Relaxed structures: amorphous SiO2/HfO2 with an oxide layer of 50% Li and 50% Mo

Each slab has the added oxide between SiO2 below and HfO2 above. Learned potentials melted, quenched and relaxed it. DFT then relaxed only its middle, for up to 12 steps.

A slab (Hf24Li4Mo4O110Si24), relaxed in r2SCAN:
166
Lattice="10.5 0 0 0 10.5 0 0 0 29" pbc="T T F"
O 2.17 0.05 5.132
O 9.89 1.242 5.092
O 4.675 0.869 5.157
O 7.197 1.579 5.335
O 4.207 8.718 5.494
O 5.341 3.475 5.613
Si 0.76 0.581 5.785
Si 3.661 10.243 5.762
Si 5.706 1.906 5.877
O 4.379 6.017 5.871
O 2.787 3.875 5.974
Si 8.631 1.666 6.085
Si 4.265 4.461 6.326
Si 4.683 7.5 6.484
O 0.191 9.733 6.492
O 0.354 4.46 6.642
O 1.183 1.843 6.71
O 8.65 3.185 6.674
O 6.298 7.531 6.746
Si 1.56 3.396 6.921
O 8.454 5.859 7.049
O 8.646 0.603 7.327
Si 9.352 4.511 7.278
O 3.704 10.429 7.387
O 5.608 1.663 7.494
Si 7.62 7.162 7.633
O 8.622 8.437 7.63
Si 9.533 9.768 7.634
O 3.813 7.754 7.84
O 4.452 4.374 7.951
Si 4.726 0.668 8.417
O 2.054 3.38 8.467
O 9.582 4.357 8.874
O 10.276 9.959 9.019
Si 3.365 4.209 9.129
O 7.219 6.76 9.16
O 5.634 10.081 9.159
Si 3.492 7.336 9.387
O 3.628 1.271 9.464
O 3.097 5.762 9.571
O 0.158 6.598 9.787
O 2.21 8.115 10.004
Si 10.035 5.157 10.195
O 4.802 7.834 10.252
O 4.153 3.52 10.368
O 6.398 4.614 10.523
Si 7.256 5.968 10.565
Si 5.205 9.393 10.577
Si 10.345 10.294 10.583
O 1.279 0.576 10.779
Si 2.903 0.763 10.849
Si 0.928 7.576 10.849
O 8.92 0.509 10.981
O 6.449 1.955 11.007
Si 5.587 3.35 11.119
O 8.713 5.517 11.051
O 0.524 4.386 11.226
O 3.836 9.982 11.195
O 0.008 8.839 11.31
O 6.527 9.772 11.477
Si 7.411 0.708 11.679
O 6.748 6.938 11.777
O 3.199 1.776 12.068
O 1.281 6.684 12.164
Si 0.995 5.135 12.631
O 5.248 3.642 12.722
O 7.623 0.951 13.212
O 2.33 4.456 13.227
O 4.731 8.553 13.295
Mo 6.103 7.589 13.372
O 1.768 9.363 13.607
Hf 2.997 2.653 13.739
O 10.278 5.063 13.713
O 1.169 2.077 14.027
Si 5.727 4.369 14.107
O 5.555 5.998 14.163
O 7.287 8.373 14.325
O 7.226 3.99 14.488
O 10.08 7.903 14.492
Li 7.993 10.169 14.498
Li 7.705 2.124 14.57
Mo 0.634 9.188 14.843
O 10.069 0.245 15.067
O 3.941 1.275 15.135
O 4.499 3.893 15.102
Hf 9.139 4.718 15.244
Si 0.236 1.769 15.303
O 9.443 2.756 15.407
O 6.674 0.531 15.702
Mo 5.023 0.327 16.216
O 4.569 9.16 16.225
O 1.524 8.859 16.419
O 1.214 1.815 16.558
O 7.422 5.618 16.573
O 10.188 5.312 16.721
O 2.405 5.878 16.735
Li 3.194 7.771 16.689
Hf 3.922 4.693 16.888
O 4.908 6.418 17.823
O 3.065 3.268 17.883
O 5.09 0.889 17.962
O 5.478 4.008 18.169
Mo 6.707 5.605 18.161
Hf 0.984 5.749 18.193
O 10.454 0.325 18.301
O 10.299 7.488 18.262
Hf 1.109 9.127 18.417
Hf 1.472 1.93 18.542
O 0.487 3.748 18.589
O 2.545 0.033 18.71
Li 6.503 2.302 18.764
O 2.484 7.708 18.772
O 7.86 4.53 19.011
O 7.296 7.044 19.016
O 8.226 2.034 19.422
O 2.832 5.341 19.568
Hf 4.111 7.078 19.742
Hf 4.189 0.435 19.802
Hf 9.188 0.386 19.847
Hf 4.064 3.724 19.816
O 8.095 9.284 19.807
Hf 9.459 3.643 19.855
Hf 9.11 7.588 19.871
O 2.87 2.092 20.09
O 10.238 5.641 20.196
O 4.836 9.006 20.168
O 0.147 1.962 20.341
O 5.397 2.063 20.313
O 5.34 5.5 20.323
O 0.148 9.042 20.314
O 4.12 0.298 21.947
O 9.37 0.295 21.941
O 4.129 3.791 21.946
O 9.38 3.784 21.942
O 9.374 7.295 21.943
O 4.122 7.3 21.95
O 1.398 0.295 22.141
O 6.648 0.294 22.143
O 1.407 3.792 22.134
O 6.657 3.793 22.134
O 1.4 7.294 22.141
O 6.649 7.295 22.144
Hf 0.286 2.044 22.427
Hf 5.535 2.045 22.43
Hf 0.291 5.54 22.425
Hf 5.54 5.542 22.431
Hf 0.285 9.045 22.427
Hf 5.533 9.046 22.435
Hf 2.869 0.296 23.531
Hf 8.121 0.293 23.527
Hf 2.873 3.792 23.529
Hf 8.124 3.789 23.525
Hf 2.871 7.295 23.532
Hf 8.124 7.292 23.528
O 4.164 2.045 23.904
O 9.414 2.039 23.9
O 4.168 5.543 23.9
O 9.418 5.539 23.893
O 4.162 9.05 23.907
O 9.414 9.044 23.898
O 1.721 2.048 23.956
O 6.974 2.046 23.955
O 1.727 5.542 23.955
O 6.979 5.541 23.955
O 1.722 9.045 23.954
O 6.974 9.044 23.958

A slab (Hf24Li4Mo4O110Si24), relaxed in r2SCAN:
166
Lattice="10.5 0 0 0 10.5 0 0 0 29" pbc="T T F"
O 2.688 8.373 5.124
O 8.114 7.74 5.221
O 5.634 8.903 5.164
O 0.233 7.231 5.446
O 8.917 5.226 5.456
O 9.83 2.774 5.669
O 2.514 5.866 5.794
Si 4.132 8.754 5.826
O 1.936 1.716 5.944
O 7.098 3.295 5.873
Si 9.237 6.753 5.884
Si 1.753 7.309 5.971
Si 7.04 8.724 5.968
O 4.581 2.198 6.134
O 4.945 4.82 6.115
Si 8.638 3.799 6.17
O 7.721 10.191 6.187
O 3.812 10.216 6.434
O 10.269 0.332 6.54
Si 0.407 1.832 6.496
Si 5.612 3.394 6.538
Si 3.354 1.25 6.645
Si 3.883 5.871 6.689
O 4.424 7.41 6.714
Si 8.854 0.055 7.3
O 9.16 6.843 7.507
O 6.888 8.104 7.49
O 1.863 7.658 7.591
O 8.757 3.938 7.796
O 0.353 2.418 8.034
O 8.46 1.379 8.15
O 5.71 3.415 8.142
O 3.043 1.366 8.214
O 3.432 5.638 8.244
O 9.001 9.326 8.344
Si 8.254 7.881 8.361
Si 9.342 2.672 8.628
Si 2.546 6.866 8.869
Si 5.664 3.349 9.729
O 7.717 7.158 9.699
O 3.678 7.766 9.677
Si 3.282 1.559 9.811
O 1.384 6.605 9.959
O 4.091 2.99 10.107
O 6.585 2.094 10.182
O 9.16 2.81 10.222
O 6.486 4.665 10.256
O 4.295 0.469 10.453
O 1.843 1.217 10.572
Si 6.967 6.15 10.753
Si 7.973 1.98 10.977
O 1.389 9.04 11.13
O 8.412 0.422 11.172
Si 4.237 7.625 11.213
O 5.547 6.698 11.286
Si 1.439 7.416 11.39
Si 1.554 0.059 11.727
O 8.099 6.089 11.923
O 4.801 8.961 11.911
Si 4.428 0.014 12.011
O 2.914 7.095 12.032
O 0.197 6.876 12.246
O 0.139 0.26 12.548
O 7.687 2.549 12.484
O 8.868 8.656 12.526
Si 9.072 10.25 12.51
O 2.912 0.156 12.65
O 5.623 0.828 12.755
Si 9.159 7.056 12.788
Si 6.934 1.468 13.485
O 8.141 0.346 13.761
Li 8.592 4.675 13.933
O 8.969 6.49 14.246
O 6.51 2.271 14.785
O 4.872 9.531 14.784
O 4.26 6.839 15.005
Li 5.934 7.95 15.226
O 9.497 3.609 15.253
O 4.304 4.037 15.262
O 3.668 1.262 15.839
Li 8.77 7.239 15.909
O 10.197 8.695 15.953
Li 8.352 10.073 15.959
Mo 4.027 5.59 16.141
Hf 5.175 2.476 16.21
O 2.494 8.945 16.192
O 2.221 5.262 16.339
O 7.402 8.461 16.253
Mo 4.274 10 16.318
O 0.548 1.567 16.539
Mo 9.658 2.705 16.699
O 8.291 1.596 16.797
O 5.801 0.61 16.947
O 5.762 5.469 16.92
Mo 0.994 8.607 17.072
O 4.988 8.714 17.332
O 0.837 7.017 17.948
O 3.257 0.198 18.123
O 5.966 3.032 18.071
O 0.525 3.43 18.076
O 8.608 3.728 18.1
O 3.56 6.233 18.056
O 3.077 3.231 18.192
O 8.434 6.683 18.164
Hf 7.125 8.443 18.175
O 0.747 9.993 18.173
Hf 1.757 1.575 18.344
O 8.442 10.106 18.297
Hf 1.84 5.069 18.388
Hf 6.958 5.111 18.562
Hf 6.943 1.148 18.685
O 6.116 6.981 19.155
O 6.082 9.876 19.288
O 0.219 1.512 19.688
Hf 4.363 3.189 19.8
Hf 9.668 3.406 19.83
O 0.301 5.155 19.84
Hf 9.631 6.87 19.846
Hf 4.214 10.307 19.841
Hf 4.329 6.64 19.852
Hf 9.722 10.112 19.858
O 5.503 4.807 19.962
O 5.436 1.545 20.056
O 0.256 8.462 20.13
O 8.235 1.627 20.201
O 2.94 5.002 20.225
O 3.422 8.459 20.217
O 2.877 1.524 20.259
O 8.239 4.975 20.296
O 8.238 8.458 20.268
O 4.127 3.259 21.932
O 9.378 3.251 21.934
O 4.133 6.751 21.932
O 9.382 6.754 21.931
O 4.132 10.249 21.934
O 9.381 10.251 21.933
O 1.602 3.252 22.129
O 6.852 3.253 22.128
O 1.608 6.754 22.123
O 6.857 6.754 22.131
O 1.605 10.253 22.129
O 6.855 10.252 22.125
Hf 2.718 1.503 22.418
Hf 7.969 1.503 22.418
Hf 2.72 5.004 22.416
Hf 7.969 5.003 22.417
Hf 2.724 8.504 22.417
Hf 7.973 8.503 22.419
Hf 0.132 3.251 23.517
Hf 5.381 3.253 23.515
Hf 0.139 6.752 23.513
Hf 5.386 6.752 23.517
Hf 0.136 10.25 23.517
Hf 5.389 10.251 23.516
O 1.282 1.501 23.945
O 4.092 1.508 23.886
O 6.532 1.501 23.941
O 9.341 1.503 23.89
O 1.282 5.003 23.939
O 4.089 5.006 23.892
O 6.531 5.001 23.942
O 9.342 5.006 23.888
O 1.288 8.501 23.94
O 4.097 8.502 23.892
O 6.538 8.504 23.943
O 9.348 8.504 23.891

A slab (Hf24Li4Mo4O110Si24), relaxed in r2SCAN:
166
Lattice="10.5 0 0 0 10.5 0 0 0 29" pbc="T T F"
O 8.064 9.692 5.163
O 6.904 7.275 5.404
O 8.141 2.042 5.604
O 1.685 6.778 5.674
O 9.667 7.594 5.678
O 1.143 9.414 5.668
O 4.306 6.373 5.8
Si 8.178 8.204 5.868
O 1.596 1.596 5.981
O 2.412 4.269 6.042
Si 8.206 0.493 6.157
Si 0.683 7.931 6.202
Si 2.838 5.842 6.327
O 10.346 3.455 6.356
Si 0.858 0.258 6.549
Si 5.647 7.048 6.456
Si 1.409 3.101 6.615
O 9.749 0.4 6.672
Si 8.802 3.103 6.681
O 8.108 4.556 6.856
O 5.395 8.51 7.186
O 6.993 0.261 7.252
O 7.948 8.412 7.488
O 6.148 6.028 7.604
O 0.767 7.976 7.832
O 2.857 6.079 7.921
Si 6.639 9.309 7.921
O 8.52 2.298 8.077
O 1.36 10.481 8.072
O 1.627 2.932 8.202
Si 7.375 5.182 8.173
O 4.046 3.773 8.728
Si 0.899 9.18 8.923
O 6.852 3.969 9.107
Si 3.512 5.282 9.159
O 8.231 6.079 9.248
Si 2.663 3.152 9.397
Si 7.844 2.731 9.472
O 6.368 9.578 9.507
O 10.049 9.448 9.737
O 4.557 6.251 9.854
O 2.049 8.703 9.956
O 6.942 1.561 10.083
O 2.341 4.612 10.128
O 2.758 1.855 10.333
O 9.071 3.124 10.455
Si 6.8 0.102 10.727
Si 8.058 6.401 10.846
Si 5.048 7.014 11.176
O 6.635 7.134 11.16
O 4.343 8.477 11.238
Si 9.485 9.097 11.226
O 9.165 7.5 11.276
Si 2.755 8.779 11.389
O 8.175 10.059 11.354
O 8.1 5.087 11.788
Si 2.638 1.385 11.884
Si 9.02 3.738 11.983
O 2.549 10.271 11.983
O 5.894 0.288 12.063
O 2.194 7.532 12.345
O 4.495 6.18 12.444
O 10.38 9.579 12.434
O 10.449 4.326 12.49
Li 9.513 0.88 12.59
O 1.412 2.2 12.56
O 3.94 1.835 12.7
O 8.604 2.545 12.943
O 2.372 4.791 13.025
Si 3.017 6.262 13.104
Si 5.163 0.994 13.336
Si 1.206 3.689 13.265
Li 0.636 8.232 13.398
O 5.931 2.187 14.21
O 4.763 10.284 14.347
Li 7.79 2.61 14.517
O 3.119 6.744 14.61
O 8.91 5.897 14.76
Li 6.36 8.862 14.764
O 1.078 3.392 14.856
O 6.198 6.58 15.119
O 0.392 8.751 15.195
O 8.144 9.465 15.248
O 3.63 2.269 15.477
O 10.047 1.038 15.795
Mo 5.133 3.026 15.844
O 7.119 3.903 15.816
O 4.573 4.673 15.816
Mo 7.584 5.686 15.788
Mo 9.71 9.78 15.919
O 2.191 0.446 16.226
Hf 4.2 6.833 16.248
Hf 4.011 10.178 16.262
Hf 1.317 2.168 16.386
O 5.454 8.584 16.393
O 5.853 1.014 16.48
O 2.956 8.456 16.687
O 8.006 6.445 17.368
O 2.777 6.1 17.643
O 9.825 9.259 17.673
O 5.147 2.899 17.765
O 2.511 3.077 17.807
O 10.485 3.192 17.779
O 0.149 6.396 17.996
O 5.292 6.601 18.033
Hf 1.425 8.084 18.039
Mo 6.383 1.266 18.231
O 7.824 2.246 18.165
Hf 1.366 4.726 18.345
O 4.686 10.146 18.302
Hf 6.141 8.425 18.362
O 7.378 10.214 18.473
O 1.641 9.958 18.665
Hf 9.05 6.344 19.308
Hf 9.309 3.061 19.438
O 8.131 4.637 19.415
O 7.859 8.006 19.438
Hf 3.882 3.03 19.494
Hf 4.032 6.274 19.579
O 2.629 7.826 19.582
Hf 9.136 9.683 19.62
O 2.71 4.681 19.804
Hf 3.191 9.894 19.818
O 9.756 1.09 19.927
O 5.693 1.566 19.855
O 5.163 4.618 20.017
O 0.08 4.654 19.953
O 5.084 8.187 20.021
O 10.392 8.152 19.956
O 3.153 1.309 20.074
O 1.702 2.907 21.598
O 6.957 2.904 21.607
O 1.706 6.403 21.598
O 6.957 6.397 21.603
O 1.702 9.9 21.598
O 6.951 9.907 21.605
O 4.427 2.903 21.792
O 9.678 2.907 21.802
O 4.43 6.403 21.8
O 9.678 6.407 21.795
O 4.426 9.906 21.8
O 9.672 9.903 21.79
Hf 0.287 1.153 22.078
Hf 5.542 1.155 22.089
Hf 0.293 4.657 22.084
Hf 5.544 4.652 22.086
Hf 0.291 8.157 22.08
Hf 5.54 8.155 22.086
Hf 2.954 2.903 23.182
Hf 8.206 2.904 23.193
Hf 2.954 6.402 23.186
Hf 8.207 6.404 23.188
Hf 2.951 9.903 23.185
Hf 8.205 9.903 23.187
O 9.35 1.149 23.606
O 1.655 1.153 23.551
O 4.096 1.158 23.61
O 6.908 1.158 23.566
O 4.098 4.649 23.605
O 1.656 4.659 23.561
O 6.909 4.653 23.564
O 9.352 4.659 23.611
O 1.659 8.155 23.555
O 4.1 8.153 23.611
O 6.911 8.153 23.556
O 9.353 8.156 23.608

A slab (Hf24Li4Mo4O110Si24), relaxed in r2SCAN:
166
Lattice="10.5 0 0 0 10.5 0 0 0 29" pbc="T T F"
O 3.106 8.949 5.124
O 0.48 10.253 5.153
O 5.95 8.423 5.276
O 4.925 0.256 5.605
O 8.492 9.428 5.712
Si 4.584 9.181 5.802
Si 1.683 9.349 5.847
O 8.967 1.576 5.854
Si 9.61 0.079 6.032
O 7.892 6.78 5.95
Si 7.364 8.308 6.12
O 0.907 7.991 6.241
O 6.48 2.259 6.368
O 8.209 4.13 6.544
O 10.202 5.732 6.663
Si 5.309 1.259 6.809
Si 8.014 2.541 6.776
Si 8.597 5.654 6.894
O 3.987 2.076 7.177
O 2.145 10.183 7.159
Si 0.682 6.831 7.319
O 4.511 8.769 7.396
O 10.131 0.107 7.589
O 2.105 6.207 7.691
O 7.072 8.589 7.703
O 5.833 0.377 8.072
O 1.533 2.036 8.137
Si 1.116 0.447 8.152
O 8.243 2.182 8.348
Si 5.747 9.278 8.342
Si 3.064 2.583 8.376
O 3.358 4.165 8.443
O 8.265 6.064 8.444
O 0.012 7.313 8.724
Si 2.675 5.5 9.01
Si 9.072 7.196 9.424
O 1.069 10.287 9.611
O 3.595 1.873 9.737
O 5.671 8.779 9.843
Si 7.775 2.347 9.905
O 3.354 6.633 9.924
O 1.466 4.91 10.008
O 6.173 2.312 10.145
O 9.211 8.753 10.055
O 8.382 3.751 10.477
Si 0.177 9.341 10.586
O 8.409 1.131 10.766
Si 4.835 1.582 10.755
O 9 6.393 10.79
O 1.218 8.154 11.018
O 4.96 0.077 11.196
Si 2.641 7.388 11.195
Si 8.808 4.954 11.451
Si 5.297 8.907 11.506
Si 1.327 4.783 11.619
O 6.087 7.316 11.678
O 3.745 8.353 11.787
O 10.369 10.314 11.86
O 4.433 2.415 12.115
O 10.284 4.709 12.12
Si 9.08 0.741 12.182
O 1.946 3.384 12.157
O 2.14 6.121 12.213
O 7.657 5.243 12.56
O 9.406 2.184 12.924
Si 6.879 6.654 12.882
Si 3.151 2.724 13.002
O 5.846 9.339 13.081
O 8.185 10.415 13.208
O 7.812 7.75 13.622
Li 1.656 7.309 13.848
O 3.637 4.013 13.907
O 2.258 9.127 13.936
Si 7.244 9.281 13.893
O 2.692 1.53 14.002
O 5.782 6.089 14.035
Mo 9.157 3.033 14.595
Mo 4.317 5.396 14.819
O 0.012 7.265 14.776
O 9.031 4.789 15.001
Mo 2.485 10.416 15.026
O 3.112 6.603 15.08
O 7.752 2.284 15.242
O 10.486 2.449 15.503
O 7.277 9.582 15.486
O 3.873 10.02 16.003
Mo 9.844 6.375 16.079
O 1.081 10.315 16.096
O 4.701 4.629 16.296
O 0.795 5.157 16.326
O 8.26 7.15 16.439
Li 9.81 0.983 16.599
Li 6.567 1.446 16.578
Li 2.151 6.663 16.745
Hf 7.567 8.998 17.427
O 0.036 7.408 17.55
O 8.95 2.304 17.802
O 5.839 7.993 17.764
O 6.146 0.03 17.883
O 2.677 2.958 17.922
O 2.633 8.13 17.898
O 9.471 10.092 17.921
O 6.086 2.743 17.955
O 9.479 5.074 18.067
O 2.729 5.457 18.089
O 2.57 0.101 18.237
Hf 1.041 4.215 18.166
O 6.186 5.242 18.228
Hf 0.904 9.316 18.31
Hf 4.323 9.356 18.275
Hf 4.413 4.06 18.436
Hf 7.795 3.895 18.516
O 8.013 7.806 19.13
O 0.651 2.589 19.39
Hf 9.401 1.247 19.478
Hf 2.482 1.592 19.52
Hf 9.643 6.629 19.499
Hf 6.168 6.77 19.483
Hf 6.104 1.352 19.555
Hf 2.648 6.827 19.59
O 4.325 2.59 19.814
O 0.83 7.936 19.822
O 4.377 7.915 19.77
O 0.719 0.116 19.943
O 4.455 0.055 19.948
O 0.891 5.346 19.9
O 7.77 0.101 20.007
O 7.781 2.65 20.022
O 4.346 5.379 20.015
O 7.911 5.412 20.049
O 2.583 1.26 21.645
O 6.084 1.26 21.649
O 9.584 1.261 21.648
O 2.585 6.512 21.654
O 6.084 6.508 21.652
O 9.587 6.512 21.651
O 2.587 3.985 21.844
O 6.086 3.982 21.845
O 9.587 3.985 21.849
O 2.587 9.233 21.847
O 6.087 9.232 21.843
O 9.585 9.233 21.845
Hf 0.837 5.1 22.136
Hf 4.337 5.099 22.134
Hf 7.837 5.097 22.133
Hf 0.835 10.348 22.13
Hf 4.338 10.346 22.129
Hf 7.837 10.348 22.132
Hf 2.586 2.51 23.231
Hf 6.085 2.51 23.235
Hf 9.586 2.51 23.235
Hf 2.585 7.762 23.239
Hf 6.086 7.761 23.235
Hf 9.585 7.761 23.236
O 0.836 1.215 23.602
O 4.336 1.214 23.599
O 7.837 1.214 23.606
O 0.835 6.466 23.61
O 4.338 6.465 23.607
O 7.836 6.465 23.605
O 0.839 3.655 23.659
O 4.336 3.656 23.659
O 7.835 3.655 23.66
O 0.835 8.909 23.658
O 4.337 8.907 23.659
O 7.834 8.906 23.66

A slab (Hf24Li4Mo4O110Si24), relaxed in r2SCAN:
166
Lattice="10.5 0 0 0 10.5 0 0 0 29" pbc="T T F"
O 5.563 3.87 5.147
O 8.309 4.967 5.161
O 2.836 3.386 5.381
O 0.028 6.51 5.421
O 0.514 9.245 5.536
O 0.252 3.848 5.644
O 1.137 1.319 5.839
Si 7.028 4.199 5.849
Si 9.777 5.136 5.883
O 6.629 0.207 6.041
Si 4.324 3.213 6.023
O 9.182 0.542 6.06
O 7.637 2.713 6.057
Si 1.472 2.885 6.118
O 4.456 1.588 6.152
O 4.326 9.26 6.2
Si 0.607 7.782 6.251
Si 0.201 0.11 6.372
Si 5.103 0.162 6.593
Si 7.81 1.194 6.557
O 2.194 7.564 6.569
O 6.644 5.121 7.144
Si 3.623 8.075 7.14
O 4.365 4.037 7.446
O 4.559 6.758 7.353
O 9.522 5.233 7.47
O 10.154 7.907 7.574
O 1.792 2.909 7.709
Si 5.218 5.362 7.912
O 0.399 10.289 7.993
O 5.194 0.178 8.201
O 7.838 1.337 8.159
O 3.38 8.829 8.565
Si 10.381 8.952 8.806
Si 8.969 4.86 8.947
O 2.948 1.036 8.959
O 7.811 3.704 9.146
Si 3.942 10.289 9.145
Si 2.242 2.467 9.17
O 5.213 5.17 9.537
Si 7.872 2.113 9.555
O 8.411 6.211 9.617
O 2.967 3.82 9.698
O 10.261 4.277 9.726
O 9.011 8.805 9.686
O 1.071 8.668 9.863
O 1.186 2.158 10.338
O 6.742 1.438 10.474
O 9.187 1.955 10.461
Si 4.273 4.232 10.513
Si 8.776 7.449 10.59
Si 10.386 3.004 10.723
O 4.519 10.491 10.664
O 4.747 2.784 11.085
O 2.397 6.815 11.106
Si 5.355 1.277 11.245
Si 1.136 7.827 11.254
O 10.167 7.124 11.377
O 7.561 7.611 11.614
O 4.933 7.512 11.797
O 4.023 5.035 11.901
O 10.433 3.594 12.2
Si 3.627 6.609 12.152
Si 6.31 7.836 12.593
O 1.471 8.682 12.568
O 5.365 1.171 12.857
O 6.4 9.335 13.124
Li 4.348 2.984 13.207
O 6.006 4.051 13.6
Si 9.853 3.584 13.698
O 3.197 6.929 13.67
O 8.719 4.805 13.816
O 2.484 2.375 13.936
O 6.394 6.801 13.871
Si 5.785 0.053 14.015
O 9.153 2.199 14.025
Mo 7.03 5.142 14.423
Mo 1.867 8.189 14.416
O 0.521 4.059 14.705
O 0.557 7.161 14.722
O 4.497 10.076 14.823
O 6.909 0.71 14.939
O 1.717 9.839 14.943
O 9.383 9.581 15.195
Mo 1.837 2.73 15.486
Hf 8.743 0.99 15.586
Li 0.109 5.592 15.844
O 8.417 7.035 15.806
O 6.796 4.69 16.053
O 0.279 1.967 16.209
O 2.851 7.957 16.17
O 2.764 4.062 16.276
O 2.944 1.532 16.477
Hf 3.387 9.951 16.49
Mo 9.146 8.404 16.599
Li 3.161 6.087 16.734
O 8.313 2.441 16.97
O 0.276 7.999 17.122
O 8.427 10.191 17.306
O 0.529 4.832 17.509
O 5.228 1.926 17.757
O 4.917 4.496 17.805
O 4.842 9.67 17.82
O 1.755 10.053 17.826
Hf 9.98 3.149 18.015
Hf 3.51 2.912 18.061
Hf 6.742 3.266 18.084
O 8.371 4.65 18.241
O 8.429 7.977 18.363
Li 6.439 8.325 18.473
O 1.502 2.704 18.573
O 2.846 6.562 18.744
Hf 1.519 8.202 18.839
O 9.971 1.414 19.167
O 7.126 1.486 19.243
Hf 5.287 0.455 19.295
Hf 1.355 5.088 19.331
Hf 8.551 10.431 19.31
Hf 8.553 6.174 19.45
O 6.536 6.668 19.398
Hf 1.458 0.709 19.451
O 3.434 1.381 19.473
Hf 4.9 5.593 19.464
O 0.142 6.755 19.502
O 3.241 4.199 19.822
O 10.446 9.473 19.786
O 6.337 4.077 19.885
O 10.162 4.128 19.925
O 2.85 9.259 19.922
O 6.711 9.531 19.876
O 1.423 0.12 21.495
O 4.928 0.118 21.494
O 8.426 0.121 21.495
O 1.432 5.37 21.508
O 4.931 5.369 21.508
O 8.434 5.375 21.514
O 1.427 2.844 21.699
O 4.93 2.843 21.697
O 8.429 2.847 21.703
O 1.431 8.091 21.692
O 4.93 8.088 21.692
O 8.431 8.093 21.7
Hf 3.179 3.958 21.988
Hf 6.679 3.961 21.993
Hf 10.18 3.961 21.996
Hf 3.18 9.207 21.974
Hf 6.679 9.206 21.978
Hf 10.181 9.209 21.976
Hf 1.426 1.368 23.083
Hf 4.928 1.368 23.081
Hf 8.427 1.369 23.084
Hf 1.433 6.624 23.09
Hf 4.93 6.622 23.091
Hf 8.432 6.625 23.096
O 3.178 0.075 23.446
O 6.676 0.074 23.451
O 10.175 0.074 23.451
O 3.177 2.516 23.512
O 6.676 2.516 23.515
O 10.177 2.515 23.517
O 3.183 5.327 23.463
O 6.681 5.327 23.468
O 10.188 5.328 23.471
O 3.181 7.772 23.511
O 6.679 7.77 23.512
O 10.184 7.771 23.51
